Relaxed structures from a DFT study of these cases:
- GeH4 adsorbed on amorphous Al2O3 with 7.2 OH per nm²
- the reaction GeH4 → GeH3* + H* on amorphous Al2O3 with 7.2 OH per nm²
- the reaction GeH4 → GeH3* + H* (with the H going to the surface's O) on amorphous Al2O3 with 7.2 OH per nm²
- the reaction O-H* + GeH4 → O-GeH3* + H2 on amorphous Al2O3 with 7.2 OH per nm²

They can include metastable forms and reference structures, such as a clean host or a free molecule. Learned potentials proposed many of the starting structures, and made any amorphous part.

A slab (Al36H14O61), relaxed in r2SCAN+rVV10 with the first 52 atoms held:
111
Lattice="10.3634 0 0 -0.0736 10.699 0 0 0 30" pbc="T T F"
H 0.559 4.656 6
H 9.607 0.713 6.198
H 5.632 10.403 6.731
O 0.467 5.129 6.828
O 9.748 10.666 6.761
H 9.216 6.821 7.071
O 5.081 10.394 7.52
H 5.85 3.325 7.611
H 1.074 0.032 7.696
O 8.667 6.339 7.703
O 9.895 2.857 7.856
O 7.309 9.059 7.923
O 7.394 1.112 8.008
O 5.21 2.731 8.013
O 2.407 3.369 8.13
Al 9.449 4.684 8.081
Al 1.776 5.05 8.104
O 2.843 6.349 8.106
Al 8.641 10.293 8.097
O 1.708 0.529 8.281
Al 1.059 2.227 8.485
Al 5.694 1.061 8.626
O 7.882 4.029 8.639
O 9.609 8.793 8.656
Al 8.473 2.212 8.85
Al 5.698 9.097 8.78
Al 8.071 7.672 8.858
O 3.776 9.044 9.201
Al 3.864 3.176 9.336
O 0.419 4.942 9.326
O 9.387 0.712 9.424
Al 3.141 7.388 9.432
O 4.031 1.361 9.509
O 6.329 7.542 9.528
Al 2.936 10.63 9.5
O 5.972 10.427 9.972
Al 6.879 4.149 10.114
O 0.801 2.328 10.245
O 5.134 4.168 10.174
Al 10.305 8.272 10.16
O 1.593 7.613 10.329
O 9.011 7.104 10.36
O 7.605 2.534 10.503
O 2.728 4.054 10.619
Al 0.226 0.58 10.739
O 4.096 6.629 10.674
Al 0.954 4.024 10.782
O 1.936 10.629 10.955
O 7.274 5.504 11.122
Al 5.875 6.843 11.183
O 9.971 9.604 11.252
Al 4.009 4.947 11.604
Al 5.864 10.114 11.642
Al 8.897 5.936 11.704
O 10.073 4.56 11.965
Al 8 1.791 12.092
Al 1.991 7.278 12.079
O 9.726 1.317 12.181
O 6.355 8.445 12.188
O 4.366 10.543 12.505
O 6.867 0.538 12.567
O 2.471 5.647 12.563
O 5.229 5.974 12.614
O 0.283 7.432 12.67
Al 2.538 10.393 12.687
O 4.494 3.606 12.82
Al 10.088 9.139 12.902
O 2.753 8.519 13.075
O 2.262 1.455 13.279
O 7.62 3.015 13.294
O 8.628 5.932 13.506
O 0.895 10.227 13.513
Al 0.354 1.207 13.701
Al 3.482 2.545 13.772
Al 9.722 4.387 13.844
Al 5.996 3.304 13.869
Al 7.06 8.528 13.87
O 8.809 8.586 13.936
Al 5.318 0.222 14.061
Al 2.259 5.398 14.29
Al 5.132 6.152 14.314
O 0.128 2.867 14.37
O 5.002 1.898 14.497
Al 9.944 7.069 14.459
O 0.566 5.543 14.576
H 1.597 3.332 14.834
O 2.544 3.704 14.789
O 6.485 7.155 14.792
O 6.567 9.974 14.783
O 9.382 0.752 14.852
O 6.03 4.732 14.928
O 3.489 6.545 14.886
Al 2.836 8.348 14.947
O 3.814 10.025 14.911
Al 7.633 5.667 15.088
O 0.973 8.074 15.188
O 8.642 4.217 15.36
Al 8.901 2.439 15.484
Al 8.009 0.025 15.73
O 8.846 6.782 15.944
H 3.832 10.125 15.879
H 0.765 8.481 16.038
O 7.57 1.612 16.304
H 8.561 7.651 16.313
O 3.063 8.586 16.696
O 8.438 9.399 16.78
O 9.873 2.666 17.2
H 9.947 3.627 17.296
H 2.995 7.842 17.293
H 8.234 9.467 17.713
H 9.13 2.387 17.762

A slab (Al36GeH16O61), relaxed in r2SCAN+rVV10 with the first 52 atoms held:
114
Lattice="10.3634 0 0 -0.0736 10.699 0 0 0 30" pbc="T T F"
H 0.559 4.656 6
H 9.607 0.713 6.198
H 5.632 10.403 6.731
O 0.467 5.129 6.828
O 9.748 10.666 6.761
H 9.216 6.821 7.071
O 5.081 10.394 7.52
H 5.85 3.325 7.611
H 1.074 0.032 7.696
O 8.667 6.339 7.703
O 9.895 2.857 7.856
O 7.309 9.059 7.923
O 7.394 1.112 8.008
O 5.21 2.731 8.013
O 2.407 3.369 8.13
Al 9.449 4.684 8.081
Al 1.776 5.05 8.104
O 2.843 6.349 8.106
Al 8.641 10.293 8.097
O 1.708 0.529 8.281
Al 1.059 2.227 8.485
Al 5.694 1.061 8.626
O 7.882 4.029 8.639
O 9.609 8.793 8.656
Al 8.473 2.212 8.85
Al 5.698 9.097 8.78
Al 8.071 7.672 8.858
O 3.776 9.044 9.201
Al 3.864 3.176 9.336
O 0.419 4.942 9.326
O 9.387 0.712 9.424
Al 3.141 7.388 9.432
O 4.031 1.361 9.509
O 6.329 7.542 9.528
Al 2.936 10.63 9.5
O 5.972 10.427 9.972
Al 6.879 4.149 10.114
O 0.801 2.328 10.245
O 5.134 4.168 10.174
Al 10.305 8.272 10.16
O 1.593 7.613 10.329
O 9.011 7.104 10.36
O 7.605 2.534 10.503
O 2.728 4.054 10.619
Al 0.226 0.58 10.739
O 4.096 6.629 10.674
Al 0.954 4.024 10.782
O 1.936 10.629 10.955
O 7.274 5.504 11.122
Al 5.875 6.843 11.183
O 9.971 9.604 11.252
Al 4.009 4.947 11.604
Al 5.879 10.12 11.641
Al 8.895 5.927 11.707
O 10.069 4.553 11.958
Al 8.006 1.816 12.091
Al 1.993 7.276 12.081
O 9.727 1.312 12.205
O 6.366 8.453 12.197
O 4.381 10.548 12.5
O 6.87 0.556 12.582
O 2.481 5.652 12.571
O 5.235 5.974 12.619
O 0.284 7.434 12.67
Al 2.548 10.4 12.683
O 4.49 3.6 12.807
Al 10.102 9.137 12.901
O 2.751 8.532 13.065
O 7.603 3.12 13.17
O 2.304 1.441 13.305
O 8.627 5.926 13.515
O 0.894 10.239 13.521
Al 0.38 1.226 13.717
Al 3.507 2.552 13.802
Al 6.013 3.349 13.8
Al 9.706 4.343 13.838
Al 7.075 8.517 13.876
Al 5.365 0.237 14.035
O 8.824 8.612 13.955
Al 2.259 5.398 14.304
Al 5.146 6.159 14.321
O 0.222 2.886 14.364
O 5.064 1.917 14.501
Al 9.955 7.047 14.457
O 0.559 5.524 14.55
O 2.586 3.717 14.81
O 6.5 7.155 14.805
O 6.626 9.998 14.789
H 1.627 3.344 14.858
O 6.037 4.729 14.925
O 3.502 6.557 14.885
Al 2.855 8.349 14.934
O 3.899 9.994 14.909
O 9.447 0.828 14.958
Al 7.657 5.626 15.104
O 0.995 8.049 15.175
O 8.644 4.145 15.355
Al 8.031 10.676 15.687
Al 9.252 2.509 15.791
O 8.86 6.758 15.943
H 3.933 10.054 15.88
H 0.865 8.314 16.093
O 7.615 1.591 16.345
H 8.555 7.598 16.342
O 3.022 8.607 16.693
O 8.386 9.415 16.835
O 10.153 2.624 17.259
H 3.07 7.855 17.283
H 5.314 1.055 17.548
H 6.076 3.463 17.456
H 8.869 9.607 17.639
H 0.16 1.861 17.697
Ge 6.49 2.019 17.673
H 7.234 1.814 18.986

A slab (Al36GeH16O61), relaxed in r2SCAN+rVV10 with the first 52 atoms held:
114
Lattice="10.3634 0 0 -0.0736 10.699 0 0 0 30" pbc="T T F"
H 0.559 4.656 6
H 9.607 0.713 6.198
H 5.632 10.403 6.731
O 0.467 5.129 6.828
O 9.748 10.666 6.761
H 9.216 6.821 7.071
O 5.081 10.394 7.52
H 5.85 3.325 7.611
H 1.074 0.032 7.696
O 8.667 6.339 7.703
O 9.895 2.857 7.856
O 7.309 9.059 7.923
O 7.394 1.112 8.008
O 5.21 2.731 8.013
O 2.407 3.369 8.13
Al 9.449 4.684 8.081
Al 1.776 5.05 8.104
O 2.843 6.349 8.106
Al 8.641 10.293 8.097
O 1.708 0.529 8.281
Al 1.059 2.227 8.485
Al 5.694 1.061 8.626
O 7.882 4.029 8.639
O 9.609 8.793 8.656
Al 8.473 2.212 8.85
Al 5.698 9.097 8.78
Al 8.071 7.672 8.858
O 3.776 9.044 9.201
Al 3.864 3.176 9.336
O 0.419 4.942 9.326
O 9.387 0.712 9.424
Al 3.141 7.388 9.432
O 4.031 1.361 9.509
O 6.329 7.542 9.528
Al 2.936 10.63 9.5
O 5.972 10.427 9.972
Al 6.879 4.149 10.114
O 0.801 2.328 10.245
O 5.134 4.168 10.174
Al 10.305 8.272 10.16
O 1.593 7.613 10.329
O 9.011 7.104 10.36
O 7.605 2.534 10.503
O 2.728 4.054 10.619
Al 0.226 0.58 10.739
O 4.096 6.629 10.674
Al 0.954 4.024 10.782
O 1.936 10.629 10.955
O 7.274 5.504 11.122
Al 5.875 6.843 11.183
O 9.971 9.604 11.252
Al 4.009 4.947 11.604
Al 5.879 10.12 11.641
Al 8.894 5.927 11.707
O 10.07 4.553 11.961
Al 8.006 1.815 12.091
Al 1.991 7.278 12.08
O 9.729 1.319 12.2
O 6.366 8.451 12.194
O 4.38 10.545 12.498
O 6.874 0.551 12.582
O 2.478 5.653 12.568
O 5.233 5.975 12.621
O 0.281 7.433 12.67
Al 2.546 10.399 12.686
O 4.489 3.602 12.805
Al 10.098 9.137 12.902
O 2.747 8.531 13.069
O 7.6 3.118 13.173
O 2.297 1.443 13.293
O 8.627 5.927 13.515
O 0.889 10.24 13.524
Al 0.374 1.226 13.714
Al 3.503 2.55 13.794
Al 6.009 3.344 13.802
Al 9.705 4.346 13.837
Al 7.07 8.514 13.873
Al 5.354 0.233 14.04
O 8.819 8.608 13.954
Al 2.258 5.395 14.298
Al 5.14 6.155 14.324
O 0.227 2.888 14.377
O 5.057 1.914 14.493
Al 9.951 7.049 14.458
O 0.559 5.525 14.558
H 1.599 3.333 14.808
O 2.57 3.711 14.795
O 6.498 7.15 14.804
O 6.613 9.988 14.79
O 9.408 0.84 14.918
O 6.031 4.724 14.93
O 3.495 6.555 14.887
Al 2.848 8.351 14.939
O 3.876 10.008 14.903
Al 7.651 5.628 15.101
O 0.985 8.055 15.177
O 8.641 4.148 15.349
Al 8.021 10.674 15.68
Al 9.217 2.495 15.778
O 8.857 6.754 15.947
H 3.887 10.092 15.874
H 0.823 8.397 16.065
O 7.595 1.589 16.334
H 8.561 7.596 16.351
O 3.029 8.628 16.689
O 8.413 9.428 16.83
O 10.053 2.438 17.29
H 2.991 7.908 17.315
H 5.247 1.417 17.556
H 0.197 3.191 17.589
H 8.932 9.671 17.599
Ge 6.621 2.043 17.77
H 6.561 3.562 17.783
H 7.311 1.481 19.004
